Relaxed structures from a DFT study of B on Al's site next to interstitial N in AlN (P63mc)

They can include metastable forms, forms that only their symmetry keeps from distorting, and reference structures, such as a clean host or a free molecule. Many lattices were held, and may come from another functional. Learned potentials proposed many of the starting structures, and made any amorphous part.

A supercell with the defect (79 Al, 1 B and 81 N atoms, charge -1), relaxed in r2SCAN:
161
Lattice="-12.4285 0 0 6.2142 -5.3817 9.9579 -1.5536 13.4542 0" pbc="T T T"
Al -12.429 1.802 0.008
Al -6.141 1.774 0.017
Al -3.081 1.796 0.011
Al -10.887 4.494 0.005
Al -7.779 4.478 0.001
Al -4.664 4.479 0.001
Al -1.555 4.493 0.001
Al -12.434 7.189 0.005
Al -10.874 9.873 0.001
Al -9.263 12.502 0.016
Al -12.427 12.566 0.007
N -9.288 1.771 1.797
N -10.878 -0.911 1.908
N -7.757 -0.917 1.911
N -4.664 -0.893 1.887
N -1.537 -0.895 1.889
N -6.191 1.798 1.911
N -3.094 1.798 1.911
N 0.002 1.802 1.91
N -10.882 4.487 1.906
N -7.761 4.484 1.9
N -4.655 4.492 1.906
N -1.555 4.496 1.907
N -9.321 7.172 1.898
N -6.209 7.158 1.885
N -3.107 7.176 1.89
N -0.006 7.181 1.91
N -10.884 9.86 1.904
N -7.778 9.859 1.884
N -4.665 9.864 1.889
N -1.557 9.864 1.891
Al -10.842 0.905 2.436
Al -9.317 3.551 2.429
Al -6.233 8.955 2.449
Al -4.659 11.678 2.448
Al -7.766 0.897 2.455
Al -4.65 0.896 2.496
Al -1.542 0.896 2.494
Al -6.209 3.591 2.49
Al -3.104 3.592 2.498
Al -0.001 3.592 2.493
Al -10.876 6.277 2.49
Al -7.768 6.273 2.487
Al -4.651 6.286 2.503
Al -1.561 6.288 2.506
Al -9.328 8.967 2.489
Al -3.106 8.967 2.476
Al -0.012 8.974 2.506
Al -1.553 11.649 2.505
Al -10.874 11.657 2.492
Al -7.758 11.651 2.494
N -3.121 -1.752 4.317
N -6.26 8.958 4.317
N -9.329 -1.796 4.392
N -6.214 -1.795 4.392
N -0.016 -1.825 4.415
N -7.764 0.899 4.373
N -4.66 0.908 4.39
N -1.554 0.894 4.394
N 1.556 0.888 4.366
N -9.32 3.576 4.359
N -6.204 3.605 4.393
N -3.107 3.598 4.398
N -0.005 3.592 4.394
N -7.767 6.281 4.387
N -4.641 6.307 4.413
N -1.567 6.298 4.413
N 1.553 6.279 4.39
N -9.341 8.97 4.386
N -3.131 8.982 4.366
N -0.029 8.972 4.411
Al -4.705 9.89 4.829
Al -7.772 -0.895 4.973
Al -4.663 -0.888 4.988
Al -1.573 -0.908 4.976
Al 1.537 -0.909 4.978
Al -9.322 1.785 4.961
Al -6.215 1.804 4.972
Al -3.107 1.8 4.982
Al 0.004 1.788 4.966
Al -7.772 4.484 4.964
Al -4.654 4.511 4.992
Al -1.555 4.497 4.986
Al 1.561 4.478 4.964
Al -9.322 7.178 4.979
Al -6.214 7.195 4.975
Al -3.102 7.236 5.049
Al 0.002 7.175 4.993
Al -1.605 9.833 5.049
Al -7.781 9.863 4.986
Al 1.535 9.866 4.986
N -3.461 -3.381 6.606
N -6.279 -3.587 6.88
N 3.073 -3.593 6.881
N -7.789 -0.89 6.875
N -1.573 -0.914 6.872
N 1.509 -0.94 6.883
N -4.696 -0.838 6.883
N -6.223 1.829 6.874
N -3.11 1.81 6.882
N -0.005 1.783 6.869
N 3.096 1.781 6.867
N -7.77 4.493 6.868
N -4.641 4.546 6.892
N -1.55 4.498 6.882
N 1.561 4.473 6.869
N -9.317 7.174 6.878
N -6.203 7.198 6.87
N 0.029 7.158 6.888
N -0.099 -3.726 6.973
N -3.033 7.323 6.971
Al -0.063 -1.872 7.488
Al -6.224 -1.79 7.461
Al -3.133 -1.784 7.48
Al 3.089 -1.8 7.468
Al -7.768 0.904 7.461
Al -4.676 0.925 7.474
Al -1.561 0.884 7.461
Al 1.54 0.869 7.457
Al -6.204 3.623 7.463
Al -3.106 3.607 7.471
Al 0.002 3.58 7.458
Al 3.112 3.578 7.458
Al -7.752 6.29 7.461
Al -1.531 6.296 7.486
Al 1.572 6.264 7.469
Al -4.62 6.375 7.493
Al -0.013 8.943 7.491
Al -6.231 8.985 7.481
Al 3.08 8.971 7.475
N -2.633 -3.867 7.743
B -2.915 8.86 7.693
N -1.309 -4.627 9.342
N -4.718 -4.498 9.385
N 1.618 -4.496 9.38
N 4.664 -4.484 9.374
N -6.226 -1.785 9.369
N -0.003 -1.81 9.384
N 3.108 -1.792 9.373
N -3.131 -1.736 9.384
N -4.673 0.916 9.376
N -1.552 0.895 9.362
N 1.558 0.884 9.356
N 4.662 0.904 9.363
N -6.211 3.598 9.364
N -3.108 3.585 9.369
N 0.013 3.565 9.361
N 3.114 3.58 9.359
N -1.506 6.226 9.374
N -7.757 6.272 9.359
N -4.645 6.29 9.387
N 1.575 6.267 9.37
Al -3.013 -3.644 9.66
Al 0.006 1.773 9.947
Al 3.106 1.787 9.95
Al 1.561 4.474 9.948
Al -3.109 1.789 9.954
Al -1.541 4.457 9.951
Al 4.663 4.487 9.952
Al 0.017 7.167 9.954
Al 3.127 7.178 9.95
